Relaxed surfaces of Sb4Ac11Te8Ra (P-3m1)

Miller indices refer to the conventional cell with roughly a = 9.5 Å, c = 11.7 Å. A slab's termination, or an adsorbate's site, needn't be the most stable one. Unless it was free, the lattice is the bulk crystal's, which may come from another functional.

A (01-11) slab with Ac10Ra2Sb2Te8 beyond the crystal's formula (Ac54Ra6Sb18Te40), relaxed in r2SCAN+rVV10:
118
Lattice="15.0659 0 0 6.051 18.1119 0 0 0 29.5569" pbc="T T F"
Te 10.671 9.089 7.841
Te 7.628 0.062 7.916
Sb 13.562 3.059 7.874
Te 9.109 4.437 7.925
Te 4.409 5.996 7.911
Ra 7.542 7.543 7.939
Sb 16.568 12.042 7.88
Te 12.129 13.437 7.929
Ra 10.571 16.598 7.918
Sb 18.09 16.603 7.901
Te 2.974 1.65 7.963
Te 5.992 10.659 7.958
Te 7.467 15.015 7.954
Ac 10.68 1.479 8.14
Ac 14.967 0.046 8.208
Ac 13.7 10.478 8.196
Ac 19.467 13.615 8.23
Ac 15.169 15.043 8.228
Ac 6.043 3.04 8.281
Ac 16.442 4.59 8.274
Ac 12.115 6.011 8.291
Ac 18.033 9.105 8.256
Ac 9.087 12.035 8.269
Ac 13.619 3.034 11.317
Ac 9.057 4.537 11.335
Ac 15.101 7.528 11.257
Ac 10.603 9.047 11.289
Ac 16.625 12.055 11.322
Ac 12.096 13.556 11.345
Ac 18.146 16.574 11.329
Ac 13.589 18.11 11.342
Sb 0.001 0.002 11.426
Ac 2.974 1.544 11.432
Te 10.547 1.511 11.363
Ac 4.487 6.039 11.415
Te 7.565 7.551 11.41
Ac 5.998 10.584 11.43
Te 13.578 10.572 11.397
Ac 7.504 15.1 11.437
Te 10.582 16.591 11.394
Te 6.053 3.01 11.488
Sb 1.523 4.533 11.47
Te 12.044 6.028 11.521
Sb 3.034 9.05 11.45
Te 9.077 12.065 11.477
Sb 4.539 13.579 11.454
Te 15.085 15.098 11.468
Ac 3.088 9.032 14.738
Te 10.486 9.006 14.74
Ac 6.117 18.095 14.731
Sb 3.025 1.506 14.778
Ra 10.558 1.506 14.778
Ac 5.985 3.028 14.826
Te 13.65 3.072 14.796
Ac 1.621 4.493 14.756
Te 9.021 4.611 14.761
Sb 4.541 6.033 14.773
Ac 12.07 6.044 14.794
Te 15.119 7.453 14.766
Ac 7.458 7.577 14.805
Sb 6.051 10.562 14.778
Ra 13.584 10.562 14.778
Ac 9.014 12.091 14.819
Te 16.682 12.117 14.817
Ac 4.644 13.547 14.752
Te 12.049 13.67 14.791
Sb 7.561 15.091 14.784
Ac 15.098 15.08 14.762
Te 18.147 16.513 14.796
Ac 10.481 16.63 14.801
Te 13.518 18.052 14.761
Te 15.124 15.096 18.036
Te 15.064 0.002 18.068
Ac 3.077 1.468 18.125
Sb 6.05 3.009 18.131
Ac 4.598 6.024 18.12
Te 12.083 6.025 18.089
Sb 7.563 7.545 18.102
Te 3.025 9.059 18.08
Ac 6.104 10.539 18.126
Sb 9.068 12.074 18.107
Te 4.537 13.573 18.147
Ac 7.615 15.085 18.142
Sb 10.579 16.591 18.087
Te 10.57 1.5 18.194
Ac 13.579 3.014 18.215
Te 1.52 4.533 18.163
Ac 9.022 4.55 18.228
Ac 15.072 7.567 18.212
Ac 10.543 9.068 18.235
Te 13.59 10.552 18.16
Ac 18.111 16.586 18.222
Ac 13.549 18.09 18.24
Ac 16.565 12.077 18.268
Ac 12.067 13.596 18.3
Ac 6.15 2.966 21.349
Ac 11.999 6.08 21.329
Ac 7.701 7.508 21.327
Ac 18.081 9.089 21.288
Ac 9.135 12.018 21.301
Ac 15.053 15.113 21.266
Ac 10.725 16.534 21.283
Ac 6.059 18.084 21.276
Ac 10.437 1.533 21.417
Ac 13.468 10.646 21.361
Te 3.077 1.361 21.594
Te 13.489 2.95 21.641
Ra 1.531 4.526 21.639
Te 4.635 6.109 21.603
Te 15.038 7.687 21.628
Te 6.11 10.464 21.599
Ra 4.56 13.581 21.617
Te 7.693 15.128 21.646
Te 18.059 16.687 21.632
Sb 9.078 4.521 21.656
Sb 10.6 9.081 21.677
Te 16.497 12.035 21.716
Sb 13.606 18.065 21.683

A (01-11) slab with Ac34Sb12Te24 beyond the crystal's formula (Ac56Ra2Sb20Te40), relaxed in r2SCAN+rVV10:
118
Lattice="15.0659 0 0 6.051 18.1119 0 0 0 29.5868" pbc="T T F"
Te 13.561 10.572 7.748
Te 10.535 1.513 7.798
Sb 16.553 4.52 7.908
Te 12.047 6.021 7.915
Te 9.093 12.06 7.944
Te 15.093 15.113 7.931
Sb 15.054 0.003 7.976
Te 6.073 3.008 7.968
Te 7.582 7.518 7.96
Sb 18.072 9.065 7.964
Sb 19.594 13.604 7.952
Te 10.626 16.601 7.957
Ac 2.947 1.533 8.216
Ac 13.608 2.989 8.232
Ac 4.443 6.062 8.218
Ac 15.128 7.506 8.229
Ac 5.966 10.591 8.231
Ac 16.661 12.074 8.245
Ac 7.495 15.117 8.228
Ac 7.585 0.002 8.297
Ac 9.086 4.497 8.294
Ac 10.586 9.034 8.283
Ac 12.107 13.586 8.286
Ac 18.16 16.6 8.252
Ac 1.561 4.47 11.317
Ra 13.589 10.561 11.347
Sb 3.028 1.507 11.435
Sb 4.516 6.008 11.437
Ac 12.073 6.024 11.36
Ac 3.091 9.033 11.374
Sb 6.058 10.562 11.45
Ac 9.026 12.091 11.433
Ac 4.648 13.589 11.377
Sb 7.594 15.11 11.447
Ac 15.107 15.098 11.378
Ac 10.543 16.656 11.449
Ac 6.097 18.097 11.388
Te 7.608 0.015 11.481
Ac 6.012 3.021 11.46
Te 13.515 2.995 11.463
Te 9.087 4.489 11.48
Ac 7.464 7.531 11.45
Te 15.123 7.459 11.486
Te 10.488 8.997 11.501
Te 16.692 12.121 11.503
Te 12.058 13.667 11.502
Te 18.091 16.628 11.483
Ac 3.084 1.475 14.734
Te 16.571 4.514 14.718
Ac 4.601 6.016 14.734
Ac 7.514 0.014 14.834
Te 10.578 1.483 14.78
Sb 6.048 3.011 14.8
Ac 13.546 2.995 14.766
Ac 9.021 4.521 14.832
Te 12.085 6.025 14.775
Sb 7.564 7.54 14.793
Ac 15.097 7.54 14.793
Te 3.042 9.055 14.812
Ac 6.107 10.559 14.754
Sb 9.079 12.069 14.787
Ac 16.647 12.084 14.821
Te 4.55 13.596 14.807
Ac 7.614 15.066 14.753
Te 15.122 15.085 14.783
Sb 10.589 16.596 14.793
Ac 18.122 16.596 14.793
Te 6.057 18.106 14.804
Ac 10.527 9.063 14.853
Te 13.623 10.565 14.869
Ac 12.043 13.605 14.853
Te 3.07 1.412 18.084
Te 13.502 2.958 18.084
Sb 9.069 4.518 18.137
Te 4.639 6.082 18.086
Ac 7.664 7.548 18.137
Te 15.071 7.621 18.101
Sb 10.611 9.071 18.15
Te 6.04 10.59 18.107
Ac 9.116 12.058 18.127
Te 16.678 12.084 18.124
Te 7.519 15.065 18.105
Ac 10.635 16.536 18.137
Te 18.153 16.563 18.104
Sb 13.585 18.081 18.14
Ac 10.48 1.491 18.21
Ac 6.101 2.989 18.154
Ra 1.539 4.518 18.24
Ac 12.036 6.046 18.213
Ac 3.054 9.055 18.227
Sb 12.099 13.572 18.152
Ac 15.081 15.094 18.198
Ac 6.071 18.094 18.209
Ac 13.567 10.61 18.27
Ac 3.021 1.494 21.301
Ac 13.532 3.006 21.342
Ac 4.541 6.045 21.304
Ac 6.042 10.583 21.293
Ac 7.542 15.077 21.29
Ac 18.084 16.591 21.335
Ac 9.162 4.488 21.356
Ac 15.066 7.573 21.358
Ac 10.684 9.018 21.369
Ac 16.586 12.091 21.355
Ac 12.181 13.547 21.371
Ac 13.684 18.074 21.359
Sb 10.599 1.475 21.634
Te 6.035 3.02 21.643
Sb 12.121 6.015 21.623
Te 7.545 7.561 21.627
Te 9.054 12.072 21.619
Sb 15.139 15.077 21.611
Te 10.553 16.591 21.63
Te 3.081 9.059 21.672
Sb 13.64 10.559 21.679
Te 6.086 18.078 21.656
Te 1.567 4.507 21.839
Te 4.592 13.566 21.789
